Relaxed structures: P-3m1 SrMg2As2(0001) on Fm-3m MnS(100)

8 cells of SrMg2As2(0001) on 5 of MnS(100), with [1-100] along [01-1]; the film is strained by +3.5% and −4.8% in the plane and +0.8% along its normal. The learned potential PET-MAD placed the film on the substrate, for up to three pairs of terminations. DFT then relaxed up to 6 Å on each side of the interface, with the rest of the substrate held and the rest of the film rigid, and the same atoms of each slab alone.

The interface (48 As, 48 Mg, 70 Mn, 70 S and 24 Sr atoms), relaxed in r2SCAN+rVV10:
260
Lattice="0 7.261 0 -18.2302 0 0 0 0 51.84" pbc="T T F"
S -16.408 1.75 6.732
S -12.762 1.75 6.732
S -9.116 1.75 6.732
S -5.47 1.75 6.732
S -1.824 1.75 6.732
S -16.408 5.382 6.733
S -12.762 5.382 6.733
S -9.116 5.382 6.733
S -5.47 5.382 6.733
S -1.824 5.382 6.733
Mn -14.587 3.568 6.92
Mn -10.941 3.568 6.92
Mn -7.295 3.568 6.92
Mn -3.648 3.568 6.92
Mn -0.002 3.568 6.92
Mn -14.586 7.199 6.918
Mn -10.94 7.199 6.918
Mn -7.294 7.199 6.918
Mn -3.648 7.199 6.918
Mn -0.002 7.199 6.918
Mn -16.408 1.754 9.352
Mn -12.762 1.754 9.352
Mn -9.116 1.754 9.352
Mn -5.47 1.754 9.352
Mn -1.824 1.754 9.352
S -14.585 3.567 9.436
S -10.939 3.567 9.436
S -7.293 3.567 9.436
S -3.647 3.567 9.436
S -0.001 3.567 9.436
Mn -16.408 5.384 9.351
Mn -12.762 5.384 9.351
Mn -9.116 5.384 9.351
Mn -5.47 5.384 9.351
Mn -1.824 5.384 9.351
S -14.585 7.198 9.434
S -10.938 7.198 9.434
S -7.292 7.198 9.434
S -3.646 7.198 9.434
S 0 7.198 9.434
S -16.407 1.753 12.008
S -12.761 1.753 12.008
S -9.115 1.753 12.008
S -5.469 1.753 12.008
S -1.823 1.753 12.008
Mn -14.584 3.568 12.008
Mn -10.938 3.568 12.008
Mn -7.292 3.568 12.008
Mn -3.646 3.568 12.008
Mn 0 3.568 12.008
S -16.407 5.383 12.008
S -12.761 5.383 12.008
S -9.115 5.383 12.008
S -5.469 5.383 12.008
S -1.823 5.383 12.008
Mn -14.584 7.199 12.008
Mn -10.938 7.199 12.008
Mn -7.292 7.199 12.008
Mn -3.646 7.199 12.008
Mn 0 7.199 12.008
Mn -16.407 1.768 14.581
Mn -12.761 1.768 14.581
Mn -9.115 1.768 14.581
Mn -5.469 1.768 14.581
Mn -1.823 1.768 14.581
S -14.584 3.584 14.581
S -10.938 3.584 14.581
S -7.292 3.584 14.581
S -3.646 3.584 14.581
S 0 3.584 14.581
Mn -16.407 5.399 14.581
Mn -12.761 5.399 14.581
Mn -9.115 5.399 14.581
Mn -5.469 5.399 14.581
Mn -1.823 5.399 14.581
S -14.584 7.214 14.581
S -10.938 7.214 14.581
S -7.292 7.214 14.581
S -3.646 7.214 14.581
S 0 7.214 14.581
S -16.407 1.784 17.153
S -12.761 1.784 17.153
S -9.115 1.784 17.153
S -5.469 1.784 17.153
S -1.823 1.784 17.153
Mn -14.584 3.599 17.153
Mn -10.938 3.599 17.153
Mn -7.292 3.599 17.153
Mn -3.646 3.599 17.153
Mn 0 3.599 17.153
S -16.407 5.415 17.153
S -12.761 5.415 17.153
S -9.115 5.415 17.153
S -5.469 5.415 17.153
S -1.823 5.415 17.153
Mn -14.584 7.23 17.153
Mn -10.938 7.23 17.153
Mn -7.292 7.23 17.153
Mn -3.646 7.23 17.153
Mn 0 7.23 17.153
Mn -16.407 1.849 19.718
Mn -1.826 1.826 19.733
S -10.923 3.614 19.709
S -7.298 3.619 19.688
S -0.013 3.568 19.732
Mn -5.471 5.447 19.737
Mn -9.119 5.485 19.718
S -14.603 7.242 19.716
S -7.277 7.199 19.735
S 0 7.25 19.684
Mn -9.117 1.683 19.779
Mn -5.486 1.735 19.789
Mn -12.753 1.77 19.762
S -14.555 3.575 19.769
S -3.674 3.596 19.785
Mn -16.41 5.319 19.779
Mn -12.767 5.411 19.755
Mn -1.809 5.354 19.794
S -10.969 7.204 19.76
S -3.623 7.23 19.771
Mn -10.846 3.589 22.14
Mn -7.355 3.616 22.086
Mn -18.183 7.254 22.079
Mn -14.68 7.217 22.161
S -9.095 1.736 22.299
S -16.388 1.773 22.345
S -16.439 5.373 22.303
S -9.129 5.402 22.344
Mn -3.539 7.215 22.314
S -12.663 1.824 22.372
S -5.589 1.803 22.377
S -1.879 1.804 22.363
Mn -3.756 3.582 22.376
S -5.405 5.444 22.365
S -1.709 5.428 22.376
S -12.853 5.455 22.368
Mn -14.51 3.587 22.555
Mn -11.009 7.21 22.62
Mn -0.011 3.553 22.718
Mn -7.273 7.185 22.711
Mg -11.672 2.126 24.847
Mg -13.773 5.743 24.844
Mg -16.168 1.996 24.862
Mg -2.394 2.04 24.864
Mg -6.928 2.148 24.857
Mg -9.274 5.619 24.864
Mg -4.811 5.69 24.862
Mg -0.266 5.781 24.863
As -13.957 3.277 25.516
As -0.151 3.283 25.474
As -11.485 6.909 25.494
As -7.066 6.914 25.477
As -4.638 3.261 25.612
As -2.555 6.886 25.646
As -9.311 3.224 25.668
As -16.117 6.858 25.663
Sr -13.879 0.839 27.565
Sr -9.301 0.825 27.569
Sr -4.731 0.838 27.582
Sr -0.181 0.833 27.573
Sr -16.136 4.457 27.57
Sr -11.561 4.469 27.564
Sr -7.027 4.464 27.57
Sr -2.473 4.464 27.584
As -16.139 2.029 29.533
As -11.586 2.028 29.519
As -7.02 2.028 29.522
As -2.458 2.029 29.534
As -13.851 5.659 29.521
As -9.299 5.66 29.532
As -4.75 5.659 29.531
As -0.186 5.658 29.524
Mg -13.858 3.172 30.343
Mg -9.301 3.172 30.343
Mg -4.743 3.172 30.343
Mg -0.186 3.172 30.343
Mg -16.137 6.803 30.343
Mg -11.579 6.803 30.343
Mg -7.022 6.803 30.343
Mg -2.464 6.803 30.343
Mg -16.137 2.053 32.237
Mg -11.579 2.053 32.237
Mg -7.022 2.053 32.237
Mg -2.464 2.053 32.237
Mg -13.858 5.684 32.237
Mg -9.3 5.684 32.237
Mg -4.743 5.684 32.237
Mg -0.185 5.684 32.237
As -13.858 3.21 33.054
As -9.3 3.21 33.054
As -4.743 3.21 33.054
As -0.185 3.21 33.054
As -16.137 6.84 33.054
As -11.579 6.84 33.054
As -7.022 6.84 33.054
As -2.464 6.84 33.054
Sr -13.858 0.797 35.013
Sr -9.3 0.797 35.013
Sr -4.743 0.797 35.013
Sr -0.185 0.797 35.013
Sr -16.137 4.428 35.013
Sr -11.579 4.428 35.013
Sr -7.021 4.428 35.013
Sr -2.464 4.428 35.013
As -16.137 2.015 36.974
As -11.58 2.015 36.974
As -7.022 2.015 36.974
As -2.465 2.015 36.974
As -13.858 5.645 36.974
As -9.301 5.645 36.974
As -4.744 5.645 36.974
As -0.186 5.645 36.974
Mg -13.858 3.172 37.79
Mg -9.301 3.172 37.79
Mg -4.743 3.172 37.79
Mg -0.186 3.172 37.79
Mg -16.137 6.803 37.79
Mg -11.579 6.803 37.79
Mg -7.022 6.803 37.79
Mg -2.464 6.803 37.79
Mg -16.137 2.053 39.684
Mg -11.579 2.053 39.684
Mg -7.022 2.053 39.684
Mg -2.464 2.053 39.684
Mg -13.858 5.684 39.684
Mg -9.3 5.684 39.684
Mg -4.743 5.684 39.684
Mg -0.185 5.684 39.684
As -13.858 3.21 40.501
As -9.3 3.21 40.501
As -4.743 3.21 40.501
As -0.185 3.21 40.501
As -16.137 6.84 40.501
As -11.579 6.84 40.501
As -7.022 6.84 40.501
As -2.464 6.84 40.501
Sr -13.855 0.774 42.438
Sr -9.298 0.774 42.438
Sr -4.74 0.774 42.438
Sr -0.183 0.774 42.438
Sr -16.134 4.405 42.438
Sr -11.577 4.405 42.438
Sr -7.019 4.405 42.438
Sr -2.462 4.405 42.438
As -16.14 2.003 44.469
As -11.583 2.003 44.469
As -7.025 2.003 44.469
As -2.468 2.003 44.469
As -13.861 5.634 44.469
As -9.304 5.634 44.469
As -4.746 5.634 44.469
As -0.189 5.634 44.469
Mg -13.863 3.154 45.072
Mg -9.305 3.154 45.072
Mg -4.747 3.154 45.072
Mg -0.19 3.154 45.072
Mg -16.141 6.785 45.072
Mg -11.584 6.785 45.072
Mg -7.026 6.785 45.072
Mg -2.469 6.785 45.072

The strained slab of P-3m1 SrMg2As2(0001) alone (48 As, 48 Mg and 24 Sr atoms), relaxed in r2SCAN+rVV10:
120
Lattice="0 7.261 0 -18.2302 0 0 0 0 33.6" pbc="T T F"
Mg -16.144 2.071 6.741
Mg -11.585 2.07 6.741
Mg -7.029 2.07 6.741
Mg -2.471 2.07 6.741
Mg -13.863 5.701 6.742
Mg -9.307 5.701 6.743
Mg -4.749 5.7 6.741
Mg -0.192 5.701 6.741
As -13.864 3.223 7.349
As -7.027 6.853 7.349
As -2.47 6.853 7.35
As -9.306 3.224 7.351
As -4.747 3.222 7.35
As -0.191 3.223 7.35
As -16.143 6.853 7.352
As -11.585 6.853 7.352
Sr -13.862 0.821 9.375
Sr -9.306 0.822 9.374
Sr -4.747 0.82 9.375
Sr -0.19 0.82 9.376
Sr -16.14 4.451 9.376
Sr -11.585 4.452 9.378
Sr -7.025 4.451 9.375
Sr -2.467 4.451 9.376
As -16.139 2.015 11.311
As -11.581 2.014 11.311
As -7.024 2.014 11.31
As -2.466 2.015 11.311
As -13.86 5.645 11.31
As -9.303 5.646 11.311
As -4.745 5.645 11.311
As -0.188 5.645 11.311
Mg -13.859 3.163 12.13
Mg -9.302 3.163 12.13
Mg -4.744 3.163 12.13
Mg -0.187 3.163 12.13
Mg -16.138 6.793 12.13
Mg -11.581 6.793 12.13
Mg -7.023 6.793 12.13
Mg -2.466 6.793 12.13
Mg -16.138 2.044 14.025
Mg -11.581 2.044 14.025
Mg -7.023 2.044 14.025
Mg -2.465 2.044 14.025
Mg -13.859 5.674 14.025
Mg -9.302 5.674 14.025
Mg -4.744 5.674 14.025
Mg -0.187 5.674 14.025
As -13.859 3.2 14.841
As -9.302 3.2 14.841
As -4.744 3.2 14.841
As -0.187 3.2 14.841
As -16.138 6.831 14.841
As -11.58 6.831 14.841
As -7.023 6.831 14.841
As -2.465 6.831 14.841
Sr -13.859 0.788 16.8
Sr -9.301 0.788 16.8
Sr -4.744 0.788 16.8
Sr -0.186 0.788 16.8
Sr -16.138 4.418 16.8
Sr -11.58 4.418 16.8
Sr -7.023 4.418 16.8
Sr -2.465 4.418 16.8
As -16.139 2.005 18.761
As -11.581 2.005 18.761
As -7.023 2.005 18.761
As -2.466 2.005 18.761
As -13.86 5.636 18.761
As -9.302 5.636 18.761
As -4.745 5.636 18.761
As -0.187 5.636 18.761
Mg -13.859 3.163 19.577
Mg -9.302 3.163 19.577
Mg -4.744 3.163 19.577
Mg -0.187 3.163 19.577
Mg -16.138 6.793 19.577
Mg -11.581 6.793 19.577
Mg -7.023 6.793 19.577
Mg -2.466 6.793 19.577
Mg -16.138 2.044 21.472
Mg -11.581 2.044 21.472
Mg -7.023 2.044 21.472
Mg -2.465 2.044 21.472
Mg -13.859 5.674 21.472
Mg -9.302 5.674 21.472
Mg -4.744 5.674 21.472
Mg -0.187 5.674 21.472
As -13.859 3.2 22.288
As -9.302 3.2 22.288
As -4.744 3.2 22.288
As -0.187 3.2 22.288
As -16.138 6.831 22.288
As -11.58 6.831 22.288
As -7.023 6.831 22.288
As -2.465 6.831 22.288
Sr -13.857 0.765 24.225
Sr -9.299 0.765 24.225
Sr -4.742 0.765 24.225
Sr -0.184 0.765 24.225
Sr -16.135 4.396 24.225
Sr -11.578 4.396 24.225
Sr -7.02 4.396 24.225
Sr -2.463 4.396 24.225
As -16.142 1.994 26.256
As -11.584 1.994 26.256
As -7.026 1.994 26.256
As -2.469 1.994 26.256
As -13.863 5.625 26.256
As -9.305 5.625 26.256
As -4.748 5.625 26.256
As -0.19 5.625 26.256
Mg -13.864 3.145 26.859
Mg -9.306 3.145 26.859
Mg -4.749 3.145 26.859
Mg -0.191 3.145 26.859
Mg -16.142 6.775 26.859
Mg -11.585 6.775 26.859
Mg -7.027 6.775 26.859
Mg -2.47 6.775 26.859
